Relaxed surfaces of PLi3S4 (I-42m)

Miller indices refer to the conventional cell with roughly a = 5.5 Å, c = 10.4 Å. A slab's termination, or an adsorbate's site, needn't be the most stable one. Unless it was free, the lattice is the bulk crystal's, which may come from another functional.

A (101) slab (18 Li, 6 P and 24 S atoms), relaxed in r2SCAN with the first 18 atoms held:
48
Lattice="6.3982 0 0 -1.5552 10.0245 0 0 0 28.6814" pbc="T T F"
Li 3.977 4.261 11.904
Li 0 9.273 11.904
S 0.622 1.475 12.731
S 3.043 6.487 12.731
Li 4.754 0.794 13.122
Li 0.778 5.806 13.122
S 3.519 2.707 13.875
S -0.457 7.719 13.875
P 1.555 2.34 14.341
P 3.977 7.352 14.341
S 0.622 4.106 14.806
S 3.043 9.119 14.806
Li 4.754 3.885 15.559
Li 0.778 8.897 15.559
S 1.458 1.071 15.95
S 3.879 6.083 15.95
Li 5.532 0.419 16.778
Li 1.555 5.431 16.778
S -0.683 5.356 7.747
S 3.034 0.486 7.766
Li -0.861 9.826 8.172
Li 3.531 4.611 8.35
S 5.88 1.655 8.916
S 2.116 6.437 9.097
Li 1.456 8.645 9.12
P 3.961 1.258 9.405
P 0.095 6.094 9.407
S -0.749 7.994 9.837
S 3.023 2.982 9.999
Li 0.721 2.745 10.645
Li 3.455 7.691 10.744
S 2.333 9.9 10.991
S -0.143 4.939 11.093
S 4.599 2.622 17.615
S 0.713 7.7 17.689
Li 4.763 7.106 17.81
Li 2.33 1.997 18.06
S 1.042 3.962 18.695
S 3.62 8.902 18.926
P 5.475 3.595 19.219
P 1.59 8.583 19.342
S 4.444 5.39 19.445
S 2.247 0.312 19.808
Li 6.238 0.601 20.18
Li 2.226 5.171 20.32
Li -0.871 7.221 20.463
S 5.352 2.621 20.948
S 1.45 7.37 20.976

A (001) slab (9 Li, 3 P and 12 S atoms), relaxed in r2SCAN:
24
Lattice="5.5665 0 0 0 5.5665 0 0 0 29.1924" pbc="T T F"
S 4.326 1.092 8.286
S 1.241 4.475 8.286
Li 0 2.783 9.193
P 0 0 9.429
Li 2.783 2.783 9.438
S 1.132 1.243 10.696
S 4.434 4.323 10.696
Li 2.783 0 11.975
Li 0 2.783 12.165
S 3.956 1.584 13.414
S 1.611 3.983 13.414
Li 0 0 14.596
P 2.783 2.783 14.596
S 1.611 1.584 15.779
S 3.956 3.983 15.779
Li 0 2.783 17.027
Li 2.783 0 17.217
S 4.434 1.243 18.496
S 1.132 4.323 18.496
P 0 0 19.763
Li 2.783 2.783 19.755
Li 0 2.783 19.999
S 1.241 1.092 20.907
S 4.326 4.475 20.907

A (101) slab (9 Li, 3 P and 12 S atoms), relaxed in r2SCAN with the first 8 atoms held:
24
Lattice="5.5665 0 0 -2.7833 5.7611 0 0 0 27.8539" pbc="T T F"
Li 0 1.727 11.904
S 1.185 5.679 12.731
Li 2.783 3.935 13.122
S 1.598 1.992 13.875
P 2.783 0.383 14.341
S -1.185 4.535 14.806
Li 0 2.591 15.559
S 3.968 0.847 15.95
S 3.356 2.928 7.466
Li -1.068 4.885 8.329
Li 4.697 1.491 8.811
S 1.202 4.895 9.024
P 2.382 3.213 9.222
S 1.301 1.468 9.678
S 3.753 3.51 10.72
Li -0.24 5.479 10.96
Li 2.71 4.946 17.302
S 1.392 2.91 17.453
Li 2.717 1.062 18.161
S -1.011 4.685 18.912
P 0.236 3.048 19.174
S 4.742 1.288 19.31
Li 2.829 5.105 20.509
S 1.338 3.237 20.824

A (112) slab (12 Li, 4 P and 16 S atoms), relaxed in r2SCAN with the first 12 atoms held:
32
Lattice="6.3982 0 0 0 7.8722 0 0 0 26.1472" pbc="T T F"
P 1.555 0 10.862
Li 4.754 1.968 10.862
Li 1.555 3.936 10.862
Li 4.754 5.904 10.862
S 1.458 0 12.911
S 4.598 2.261 13.236
S 4.598 5.612 13.236
S 1.098 3.936 13.372
Li 5.532 0 13.965
Li 2.333 1.968 13.965
P 5.532 3.936 13.965
Li 2.333 5.904 13.965
S 3.326 2.248 6.928
S 3.326 5.624 6.928
S 6.12 3.936 7.178
P 4.16 3.936 7.744
Li 3.842 0 7.896
Li 1.164 2.241 7.853
Li 1.164 5.631 7.853
S 3.906 3.936 9.812
S 0.62 1.659 10.094
S 0.62 6.214 10.094
S 3.528 0 10.312
S 5.433 3.936 16.031
S 4.967 0 16.349
S 2.08 1.68 16.322
S 2.08 6.192 16.322
Li 3.059 3.936 16.569
Li 6.23 1.837 16.99
Li 6.23 6.035 16.99
P 3.043 0 17.15
S 3.012 0 19.089

A (114) slab (15 Li, 5 P and 20 S atoms), relaxed in r2SCAN with the first 16 atoms held:
40
Lattice="7.8722 0 0 3.9361 9.3496 0 0 0 25.5169" pbc="T T F"
S 2.261 1.49 11.342
S 5.612 1.49 11.342
Li 5.904 8.46 11.277
Li 9.84 8.46 11.277
S 7.872 4.671 12.116
P 3.936 2.129 12.339
Li 7.872 2.129 12.339
S 3.936 4.178 12.432
Li 5.904 5.146 13.401
Li 9.84 5.146 13.401
S 5.612 7.525 13.465
S 10.133 7.525 13.465
S 3.936 1.357 14.24
P 3.936 8.164 14.462
Li 7.872 8.164 14.462
S 7.872 0.864 14.555
S 3.633 7.533 6.799
Li 5.922 6.841 7.648
S 6.279 9.249 7.831
S 7.374 1.441 7.898
P 4.299 8.963 8.067
Li 9.916 7.07 8.551
Li 1.649 2.145 8.88
S 6.215 4.884 9.136
S 9.577 4.731 9.164
Li 5.885 2.519 9.283
S 3.923 8.102 9.995
P 7.931 5.391 10.203
S 7.977 7.427 10.198
Li 4.001 5.472 10.283
Li 1.923 1.81 15.541
Li 5.945 1.83 15.51
S 1.735 4.115 15.478
S 6.174 4.144 15.51
Li 5.801 6.367 16.069
S 3.958 7.643 16.421
P 7.905 4.586 16.591
S 7.965 6.683 16.747
Li 10.231 5.994 16.783
S 7.946 3.646 18.294
